Relaxed structures from a DFT study of these cases:
- MoO2Cl2 adsorbed on a full inhibitor layer of aniline (bound by aniline + OH* → C6H6N* + H2O; 4.3 per nm²) on amorphous InGaZnO4 with 6.9 OH per nm²
- the reaction MoO2Cl2 → MoO2Cl* + Cl* at a full inhibitor layer of aniline (bound by aniline + OH* → C6H6N* + H2O; 4.3 per nm²) on amorphous InGaZnO4 with 6.9 OH per nm²
- the reaction [C6H6N]* + MoO2Cl2 → Cl* + [C6H6N]MoO2Cl at a full inhibitor layer of aniline (bound by aniline + OH* → C6H6N* + H2O; 4.3 per nm²) on amorphous InGaZnO4 with 6.9 OH per nm²
- MoO2Cl2 adsorbed on a full inhibitor layer of aniline (bound by aniline + OH* → C6H6N* + H2O; 4.3 per nm²), less one molecule per cell, on amorphous InGaZnO4 with 6.9 OH per nm²
- the reaction [C6H6N]* + MoO2Cl2 → Cl* + [C6H6N]MoO2Cl at a full inhibitor layer of aniline (bound by aniline + OH* → C6H6N* + H2O; 4.3 per nm²), less one molecule per cell, on amorphous InGaZnO4 with 6.9 OH per nm²
- the reaction MoO2Cl2 → MoO2Cl* + Cl* at a full inhibitor layer of aniline (bound by aniline + OH* → C6H6N* + H2O; 4.3 per nm²), less one molecule per cell, on amorphous InGaZnO4 with 6.9 OH per nm²

They can include metastable forms and reference structures, such as a clean host or a free molecule. Learned potentials proposed many of the starting structures, and made any amorphous part.

A slab (C18ClGa12H28In12N3O51Zn12), relaxed in r2SCAN+rVV10 with the first 49 atoms held:
137
Lattice="10.829 0 0 0.3179 10.7511 0 0 0 30" pbc="T T F"
H 6.159 1.301 6.038
H 9.985 6.903 6
O 6.706 1.677 6.732
H 1.831 8.44 6.737
O 10.09 6.826 6.95
O 8.868 9.608 7.05
H 6.772 5.285 7.134
O 2.513 8.651 7.381
H 3.297 10.146 7.561
Zn 3.717 7.121 7.902
Zn 6.086 3.032 8.03
O 6.423 4.947 7.963
O 2.601 5.678 8.016
In 7.698 0.346 8.124
Zn 0.766 6.134 8.088
Ga 9.493 8.29 8.071
O 3.888 10.652 8.162
O 5.386 7.717 8.442
O 4.489 2.702 9.114
O 0.259 7.92 9.051
O 1.716 3.176 9.243
Zn 1.709 9.127 9.236
Ga 4.83 9.322 9.173
O 7.258 2.042 9.269
In 2.622 1.39 9.402
H 9.552 5.044 9.396
O 10.501 5.272 9.447
O 6.345 10.305 9.376
O 8.415 7.617 9.45
In 3.377 4.463 9.578
In 6.727 6.307 9.645
O 9.246 10.389 9.787
O 0.994 0.127 9.881
O 3.435 8.629 10.243
In 5.629 1.426 10.6
O 8.09 4.944 10.619
O 4.987 5.459 10.582
Ga 10.218 0.599 10.681
O 9.913 2.411 10.734
Zn 8.079 2.971 10.749
In 10.23 7.105 10.838
In 7.68 9.351 10.783
In 0.573 3.853 10.89
O 3.678 0.929 11.12
O 2.184 5.177 11.183
Zn 4.381 7.154 11.381
O 6.287 7.765 11.385
O 6.467 2.804 11.964
Zn 2.419 8.977 11.968
O 0.57 8.521 11.816
O 6.57 0.074 11.981
O 1.523 2.366 12.208
O 10.414 5.536 12.203
Zn 5.674 4.579 12.295
Ga 8.691 4.99 12.431
O 8.771 8.307 12.45
O 9.985 0.324 12.545
Ga 2.901 1.223 12.861
O 3.305 7.339 12.912
Ga 7.113 7.548 13.073
Ga 10.301 9.31 13.082
O 8.918 3.309 13.177
O 7.182 5.72 13.201
In 2.286 5.43 13.264
O 3.072 10.145 13.273
In 10.73 2.146 13.543
In 6.522 1.301 13.586
O 4.251 4.642 13.656
O 4.419 1.709 13.913
O 6.034 8.456 14.229
Zn 4.117 8.593 14.163
O 1.526 1.277 14.62
O 1.023 4.05 14.568
H 1.043 7.512 14.655
O 11.094 9.174 14.717
Ga 4.721 3.315 14.804
O 1.296 6.572 14.762
O 7.438 0.052 15.014
O 6.593 2.992 14.986
Ga 8.373 3.46 14.969
Zn 1.938 10.177 15.008
O 9.101 5.077 15.397
O 9.607 2.172 15.473
Ga 6.966 9.251 15.619
Ga 0.19 5.378 15.723
O 8.362 8.063 15.682
O 3.24 9.022 15.846
H 3.673 5.852 15.945
Zn 8.897 0.561 16.137
In 1.598 2.639 16.17
Zn 10.275 8.592 16.383
H 3.897 9.459 16.414
N 3.785 3.213 16.489
Ga 8.558 6.447 16.523
H 6.284 1.249 16.658
O 10.35 6.746 16.922
H 4.158 2.392 16.972
C 3.563 5.608 16.998
N 5.888 9.462 17.143
O 0.603 4.209 17.195
H 10.771 0.012 17.431
O 1.487 1.008 17.43
C 3.687 4.29 17.428
N 10.188 10.246 17.438
H 3.129 7.62 17.535
H 5.691 8.573 17.593
C 6.109 1.025 17.703
Cl 6.979 5.884 17.87
C 3.271 6.614 17.91
H 0.973 4.657 17.964
C 6.035 10.478 18.081
H 6.567 3.021 18.325
H 1.671 1.156 18.362
C 6.259 2.032 18.651
C 3.557 3.997 18.788
H 9.284 8.092 18.766
C 9.75 10.191 18.799
H 3.661 2.972 19.126
H 9.829 1.518 19.158
C 3.134 6.323 19.263
C 9.301 8.998 19.363
C 5.759 10.251 19.438
C 9.498 0.583 19.6
C 3.294 5.012 19.699
H 5.456 9.257 19.754
C 5.996 1.788 19.992
H 2.899 7.111 19.968
C 5.576 0.516 20.37
H 6.114 2.574 20.728
C 8.931 8.946 20.701
H 3.198 4.769 20.751
C 9.143 0.522 20.94
H 8.587 8.007 21.118
H 5.366 0.302 21.413
H 9.199 1.418 21.547
C 9.017 10.079 21.497
H 8.732 10.037 22.542
